Relaxed surfaces of YScZr2N4 (R-3m)

Miller indices refer to the conventional cell with roughly a = 3.3 Å, c = 32.0 Å. A slab's termination, or an adsorbate's site, needn't be the most stable one. Unless it was free, the lattice is the bulk crystal's, which may come from another functional.

A (01-18) slab (20 N, 5 Sc, 5 Y and 10 Zr atoms), relaxed in r2SCAN:
40
Lattice="3.2676 0 0 0 13.1299 0 0 0 24.7368" pbc="T T F"
N 0 3.201 7.643
Y 1.634 5.034 7.666
N 0 0.028 7.788
Zr 1.634 1.626 7.82
N 0 6.809 7.764
N 0 9.93 7.841
Zr 1.634 8.373 7.93
Sc 1.634 11.53 7.9
N 1.634 1.62 9.932
Y 0 3.404 10.043
N 1.634 5.126 10.01
N 1.634 8.33 10.044
Zr 0 6.682 10.101
Sc 0 9.952 10.136
N 1.634 11.528 10.054
Zr 0 13.126 10.076
N 0 13.126 12.322
Y 1.634 1.745 12.368
N 0 3.494 12.415
Zr 1.634 5.091 12.371
N 0 6.718 12.365
Sc 1.634 8.31 12.368
N 0 9.902 12.372
Zr 1.634 11.529 12.366
Sc 0 6.668 14.601
Zr 0 9.938 14.636
Y 0 0.086 14.694
Zr 0 3.494 14.661
N 1.634 5.092 14.682
N 1.634 8.29 14.692
N 1.634 11.494 14.727
N 1.634 1.871 14.805
Sc 1.634 5.09 16.836
Zr 1.634 8.247 16.807
Zr 1.634 1.865 16.917
N 0 3.462 16.949
N 0 6.69 16.895
N 0 9.811 16.973
N 0 0.289 17.094
Y 1.634 11.586 17.071

A (0 1 -1 11) slab (40 N, 10 Sc, 10 Y and 20 Zr atoms), relaxed in r2SCAN:
80
Lattice="6.5352 0 0 1.6338 14.9369 0 0 0 25.478" pbc="T T F"
Y 6.536 0.486 7.505
N 1.531 1.964 8.068
N 5.006 1.964 8.067
Zr 3.268 3.29 8.381
Zr 6.536 3.476 8.477
N 1.662 4.911 8.596
N 4.874 4.912 8.596
Sc 3.268 6.418 8.895
Sc 6.534 6.486 8.91
N 1.635 8.023 9.04
N 4.901 8.022 9.04
Zr 3.265 9.572 9.283
Zr 6.539 9.592 9.283
N 1.633 11.114 9.346
N 4.901 11.14 9.316
Y 3.273 12.914 9.486
Y 6.528 12.92 9.488
N 1.635 14.729 9.76
N 4.9 14.684 9.974
Zr 1.668 1.262 10.19
Zr 4.868 1.264 10.19
N 3.267 2.93 10.458
N 6.535 2.965 10.506
Sc 1.646 4.545 10.867
Sc 4.889 4.544 10.867
N 3.267 6.092 11.027
N 6.537 6.093 11.015
Zr 1.63 7.656 11.31
Zr 4.904 7.655 11.309
N 3.268 9.281 11.362
N 6.535 9.285 11.364
Y 1.634 11.03 11.709
Y 4.901 11.03 11.709
N 3.264 12.736 11.862
N 6.54 12.735 11.861
Zr 1.632 14.304 12.135
Zr 4.903 14.262 12.184
N 1.631 0.981 12.428
N 4.904 0.98 12.429
Sc 3.269 2.539 12.732
Sc 6.534 2.57 12.746
N 4.898 4.128 13.049
N 1.637 4.127 13.05
Zr 3.269 5.741 13.344
Zr 6.533 5.783 13.294
N 1.637 7.309 13.616
N 4.897 7.31 13.617
Y 3.267 9.015 13.769
Y 6.535 9.015 13.769
N 1.633 10.764 14.116
N 4.902 10.76 14.114
Zr 3.271 12.389 14.168
Zr 6.532 12.39 14.169
N 1.635 13.953 14.451
N 4.9 13.952 14.463
Sc 1.621 0.563 14.611
Sc 4.914 0.564 14.611
N 3.268 2.143 14.972
N 6.535 2.178 15.02
Zr 1.599 3.846 15.288
Zr 4.934 3.844 15.288
N 6.536 5.361 15.504
N 3.266 5.316 15.718
Y 1.628 7.131 15.992
Y 4.909 7.125 15.99
N 3.269 8.931 16.132
N 6.535 8.905 16.162
Zr 1.637 10.473 16.195
Zr 4.898 10.453 16.195
N 3.267 12.022 16.438
N 6.535 12.023 16.438
Sc 1.634 13.627 16.583
Sc 4.903 13.559 16.568
N 1.606 0.197 16.882
N 4.929 0.196 16.882
Zr 3.267 1.632 17.001
Zr 6.534 1.818 17.097
N 1.737 3.144 17.41
N 4.797 3.144 17.411
Y 3.266 4.622 17.973

A (01-15) slab (32 N, 8 Sc, 8 Y and 16 Zr atoms), relaxed in r2SCAN:
64
Lattice="6.5352 0 0 1.6338 11.7343 0 0 0 25.6647" pbc="T T F"
Y 1.634 11.273 7.419
N 3.143 9.772 7.948
N 6.661 9.772 7.948
Zr 4.9 8.439 8.38
Zr 1.634 8.288 8.468
N 3.297 6.829 8.715
N 6.507 6.827 8.717
Sc 1.628 5.25 9.136
Sc 4.906 5.298 9.122
N 3.265 3.72 9.373
N 6.537 3.745 9.392
N 6.535 0.583 9.603
Zr 1.651 2.221 9.713
Zr 4.881 2.228 9.704
N 3.27 0.704 9.96
Y 3.296 10.685 10.141
Y 6.506 10.686 10.139
N 4.902 8.879 10.427
N 1.633 8.839 10.495
Zr 3.281 7.283 10.975
Zr 6.522 7.285 10.976
N 1.633 5.71 11.224
N 4.902 5.714 11.223
Sc 3.273 4.195 11.61
Sc 6.529 4.189 11.599
N 1.63 2.588 11.809
N 4.904 2.587 11.805
Zr 3.266 0.99 12.208
Zr 6.536 0.983 12.202
N 3.276 11.163 12.477
N 6.527 11.165 12.477
Y 1.634 9.459 12.828
Y 4.901 9.46 12.837
N 3.259 7.756 13.188
N 6.543 7.754 13.187
Zr 1.635 6.194 13.456
Zr 4.901 6.202 13.462
N 3.272 4.597 13.856
N 6.532 4.598 13.86
Sc 1.629 2.99 14.054
Sc 4.907 2.996 14.066
N 3.268 1.474 14.44
N 6.535 1.47 14.442
Zr 3.255 11.636 14.69
Zr 6.548 11.634 14.689
N 1.633 10.04 15.238
N 4.902 10.08 15.17
Y 3.239 8.234 15.524
Y 6.565 8.233 15.526
N 1.632 6.481 15.705
Zr 3.251 4.964 15.952
Zr 6.555 4.956 15.961
N 4.902 6.602 16.062
N 4.9 3.439 16.273
N 1.636 3.465 16.292
Sc 3.273 1.935 16.528
Sc 6.53 1.886 16.543
N 1.605 0.356 16.95
N 4.929 0.357 16.948
Zr 4.901 10.631 17.196
Zr 1.636 10.48 17.285
N 3.392 9.147 17.716
N 6.409 9.146 17.717
Y 4.901 7.646 18.246
